Relaxed structures: Fm-3m MgO(100) on R-3 BaSnF6(11-20)

7 cells of MgO(100) on 2 of BaSnF6(11-20), with [01-3] along [1-102]; the film is strained by +4.8% and −3.7% in the plane and −0.3% along its normal. The learned potential PET-MAD placed the film on the substrate, for up to three pairs of terminations. DFT then relaxed up to 6 Å on each side of the interface, with the rest of the substrate held and the rest of the film rigid, and the same atoms of each slab alone.

The interface (10 Ba, 60 F, 63 Mg, 63 O and 10 Sn atoms), relaxed in r2SCAN+rVV10:
206
Lattice="-1.2212 6.3382 0 -9.7594 0 0 0 0 50.4" pbc="T T F"
F -8.909 2.129 6.968
F -4.029 2.129 6.968
F -6.449 3.863 7.276
F -1.569 3.863 7.276
F -8.717 4.99 7.955
F -3.837 4.99 7.955
Sn -7.957 3.184 8.318
Sn -3.077 3.184 8.318
Ba -10.963 6.325 8.54
Ba -6.084 6.325 8.54
F -7.142 1.412 8.756
F -2.262 1.412 8.756
F -9.449 2.666 9.527
F -4.569 2.666 9.527
F -7.033 4.037 9.878
F -2.153 4.037 9.878
F -9.478 5.479 10.638
F -4.599 5.479 10.638
F -5.749 0.502 11.059
F -0.87 0.502 11.059
F -7.996 1.794 11.71
F -3.116 1.794 11.71
Ba -5.5 3.169 12.075
Ba -0.621 3.169 12.075
Sn -8.54 6.334 12.155
Sn -3.66 6.334 12.155
F -7.862 4.525 12.555
F -2.982 4.525 12.555
F -10.115 5.825 13.227
F -5.235 5.825 13.227
F -6.368 0.873 13.642
F -1.488 0.873 13.642
F -8.882 2.297 14.298
F -4.002 2.297 14.298
F -6.356 3.682 14.713
F -1.476 3.682 14.713
F -8.609 4.983 15.385
F -3.729 4.983 15.385
Ba -4.88 0 15.8
Ba 0 0 15.8
Sn -7.93 3.169 15.8
Sn -3.05 3.169 15.8
F -7.251 1.356 16.215
F -2.372 1.356 16.215
F -9.504 2.656 16.887
F -4.625 2.656 16.887
F -6.979 4.042 17.302
F -2.099 4.042 17.302
F -9.492 5.466 17.958
F -4.612 5.466 17.958
F -5.745 0.513 18.373
F -0.866 0.513 18.373
F -7.999 1.814 19.045
F -3.119 1.814 19.045
Sn -7.314 0.002 19.446
Sn -2.441 0 19.451
Ba -5.476 3.17 19.488
Ba -0.615 3.17 19.494
F -7.876 4.531 19.865
F -3.002 4.523 19.861
F -5.256 5.858 20.517
F -10.091 5.848 20.556
F -1.49 0.82 20.971
F -6.388 0.863 20.967
F -3.877 2.199 21.762
F -9.023 2.372 21.856
F -6.466 3.47 21.936
F -1.537 3.893 22.066
F -4.069 4.763 22.661
F -8.395 5.146 22.729
Ba -4.864 0.05 23.086
Sn -2.982 3.203 23.225
Sn -7.927 3.265 23.244
Ba -10.832 6.315 23.166
F -1.857 1.621 23.597
F -7.409 1.409 23.753
F -4.226 2.285 24.433
F -9.513 3.484 24.374
F -6.574 3.97 24.47
F -2.441 4.557 24.553
Mg -9.622 3.954 26.635
O -10.663 5.816 26.561
O -2.673 0.339 26.654
O -5.619 1.23 26.666
O -8.556 2.152 26.673
Mg -3.725 2.157 26.681
O -1.784 3.039 26.71
Mg -6.644 3.09 26.68
O -4.75 3.983 26.731
O -7.729 4.903 26.718
Mg -2.836 4.858 26.663
Mg -7.522 0.362 26.751
Mg -0.761 1.269 26.751
Mg -5.793 5.766 26.811
Mg -2.653 0.347 28.791
O -7.546 0.352 28.805
O -0.732 1.244 28.793
Mg -5.621 1.262 28.8
Mg -8.578 2.17 28.782
O -3.704 2.151 28.796
O -6.664 3.064 28.793
Mg -1.789 3.069 28.78
O -9.637 3.975 28.777
Mg -4.736 3.963 28.797
Mg -7.727 4.87 28.796
O -2.817 4.885 28.782
Mg -10.671 5.774 28.782
O -5.796 5.785 28.826
O -2.652 0.348 30.886
Mg -7.54 0.35 30.888
O -5.622 1.256 30.889
Mg -0.737 1.253 30.884
O -8.585 2.163 30.883
Mg -3.699 2.157 30.886
Mg -6.666 3.066 30.885
O -1.785 3.064 30.881
Mg -9.632 3.97 30.883
O -4.743 3.97 30.885
O -7.715 4.875 30.886
Mg -2.827 4.877 30.884
O -10.673 5.78 30.885
Mg -5.795 5.781 30.891
O -7.536 0.348 32.976
Mg -2.656 0.348 32.976
Mg -5.619 1.254 32.976
O -0.739 1.254 32.976
Mg -8.582 2.159 32.976
O -3.702 2.159 32.976
O -6.665 3.065 32.976
Mg -1.785 3.065 32.976
O -9.628 3.97 32.976
Mg -4.748 3.97 32.976
Mg -7.711 4.876 32.976
O -2.831 4.876 32.976
Mg -10.674 5.781 32.976
O -5.794 5.781 32.976
Mg -7.536 0.348 35.063
O -2.656 0.348 35.063
O -5.619 1.254 35.063
Mg -0.739 1.254 35.063
O -8.582 2.159 35.063
Mg -3.702 2.159 35.063
Mg -6.665 3.065 35.063
O -1.785 3.065 35.063
Mg -9.628 3.97 35.063
O -4.748 3.97 35.063
O -7.711 4.876 35.063
Mg -2.831 4.876 35.063
O -10.674 5.781 35.063
Mg -5.794 5.781 35.063
O -7.536 0.348 37.149
Mg -2.656 0.348 37.149
Mg -5.619 1.254 37.149
O -0.739 1.254 37.149
Mg -8.582 2.159 37.149
O -3.702 2.159 37.149
O -6.665 3.065 37.149
Mg -1.785 3.065 37.149
O -9.628 3.97 37.149
Mg -4.748 3.97 37.149
Mg -7.711 4.876 37.149
O -2.831 4.876 37.149
Mg -10.674 5.781 37.149
O -5.794 5.781 37.149
Mg -7.538 0.348 39.238
O -2.658 0.348 39.222
O -5.621 1.254 39.222
Mg -0.741 1.254 39.238
O -8.584 2.159 39.222
Mg -3.704 2.159 39.238
Mg -6.667 3.065 39.238
O -1.787 3.065 39.222
Mg -9.63 3.97 39.238
O -4.75 3.97 39.222
O -7.713 4.876 39.222
Mg -2.833 4.876 39.238
O -10.676 5.781 39.222
Mg -5.796 5.781 39.238
O -7.538 0.349 41.305
Mg -2.657 0.35 41.322
Mg -5.62 1.255 41.322
O -0.742 1.254 41.305
Mg -8.583 2.161 41.322
O -3.704 2.16 41.305
O -6.667 3.065 41.305
Mg -1.786 3.066 41.322
O -9.63 3.971 41.305
Mg -4.749 3.972 41.322
Mg -7.712 4.877 41.322
O -2.834 4.876 41.305
Mg -10.675 5.782 41.322
O -5.797 5.782 41.305
Mg -7.537 0.35 43.4
O -2.657 0.35 43.418
O -5.62 1.255 43.418
Mg -0.74 1.255 43.4
O -8.583 2.161 43.418
Mg -3.703 2.161 43.4
Mg -6.666 3.066 43.4
O -1.786 3.066 43.418
Mg -9.629 3.972 43.4
O -4.749 3.972 43.418
O -7.712 4.877 43.418
Mg -2.832 4.877 43.4
O -10.675 5.782 43.418
Mg -5.795 5.782 43.4

The strained slab of Fm-3m MgO(100) alone (63 Mg and 63 O atoms), relaxed in r2SCAN+rVV10:
126
Lattice="-1.2212 6.3382 0 -9.7594 0 0 0 0 30.24" pbc="T T F"
O -2.654 0.348 6.74
O -5.617 1.253 6.74
O -8.579 2.159 6.74
O -1.783 3.064 6.74
O -4.746 3.97 6.74
O -7.708 4.875 6.74
O -10.671 5.781 6.74
Mg -7.533 0.348 6.781
Mg -0.737 1.253 6.781
Mg -3.7 2.159 6.781
Mg -6.662 3.064 6.781
Mg -9.625 3.97 6.781
Mg -2.829 4.875 6.781
Mg -5.792 5.78 6.781
Mg -2.654 0.348 8.849
Mg -5.617 1.253 8.849
Mg -8.579 2.159 8.849
Mg -1.783 3.064 8.849
Mg -4.746 3.97 8.849
Mg -7.708 4.875 8.849
Mg -10.671 5.781 8.849
O -7.533 0.348 8.857
O -0.737 1.253 8.857
O -3.7 2.159 8.857
O -6.662 3.064 8.857
O -9.625 3.97 8.857
O -2.829 4.875 8.857
O -5.792 5.78 8.857
Mg -7.533 0.348 10.944
O -2.654 0.348 10.943
O -5.616 1.253 10.943
Mg -0.737 1.253 10.944
O -8.579 2.159 10.943
Mg -3.7 2.159 10.944
Mg -6.662 3.064 10.944
O -1.783 3.064 10.943
Mg -9.625 3.97 10.944
O -4.746 3.97 10.943
O -7.708 4.875 10.943
Mg -2.829 4.875 10.944
O -10.671 5.78 10.943
Mg -5.792 5.78 10.944
O -7.533 0.348 13.033
Mg -2.654 0.348 13.033
Mg -5.616 1.253 13.033
O -0.737 1.253 13.033
Mg -8.579 2.159 13.033
O -3.7 2.159 13.033
O -6.662 3.064 13.033
Mg -1.783 3.064 13.033
O -9.625 3.969 13.033
Mg -4.745 3.969 13.033
Mg -7.708 4.875 13.033
O -2.829 4.875 13.033
Mg -10.671 5.78 13.033
O -5.792 5.78 13.033
Mg -7.533 0.348 15.12
O -2.654 0.348 15.12
O -5.616 1.253 15.12
Mg -0.737 1.253 15.12
O -8.579 2.159 15.12
Mg -3.7 2.159 15.12
Mg -6.662 3.064 15.12
O -1.783 3.064 15.12
Mg -9.625 3.969 15.12
O -4.745 3.969 15.12
O -7.708 4.875 15.12
Mg -2.829 4.875 15.12
O -10.671 5.78 15.12
Mg -5.792 5.78 15.12
O -7.533 0.348 17.207
Mg -2.654 0.348 17.207
Mg -5.616 1.253 17.207
O -0.737 1.253 17.207
Mg -8.579 2.159 17.207
O -3.7 2.159 17.207
O -6.662 3.064 17.207
Mg -1.783 3.064 17.207
O -9.625 3.969 17.207
Mg -4.745 3.969 17.207
Mg -7.708 4.875 17.207
O -2.829 4.875 17.207
Mg -10.671 5.78 17.207
O -5.792 5.78 17.207
Mg -7.535 0.348 19.295
O -2.655 0.348 19.279
O -5.618 1.253 19.279
Mg -0.739 1.253 19.295
O -8.581 2.159 19.279
Mg -3.702 2.159 19.295
Mg -6.664 3.064 19.295
O -1.784 3.064 19.279
Mg -9.627 3.969 19.295
O -4.747 3.969 19.279
O -7.71 4.875 19.279
Mg -2.831 4.875 19.295
O -10.673 5.78 19.279
Mg -5.793 5.78 19.295
O -7.536 0.348 21.363
Mg -2.655 0.349 21.38
Mg -5.617 1.254 21.38
O -0.739 1.254 21.363
Mg -8.58 2.16 21.38
O -3.702 2.159 21.363
O -6.665 3.064 21.363
Mg -1.784 3.065 21.38
O -9.628 3.97 21.363
Mg -4.747 3.971 21.38
Mg -7.71 4.876 21.38
O -2.831 4.875 21.363
Mg -10.672 5.782 21.38
O -5.794 5.781 21.363
Mg -7.534 0.349 23.458
O -2.655 0.349 23.475
O -5.617 1.254 23.475
Mg -0.738 1.254 23.458
O -8.58 2.16 23.475
Mg -3.7 2.16 23.458
Mg -6.663 3.065 23.458
O -1.784 3.065 23.475
Mg -9.626 3.971 23.458
O -4.747 3.971 23.475
O -7.709 4.876 23.475
Mg -2.83 4.876 23.458
O -10.672 5.782 23.475
Mg -5.792 5.782 23.458
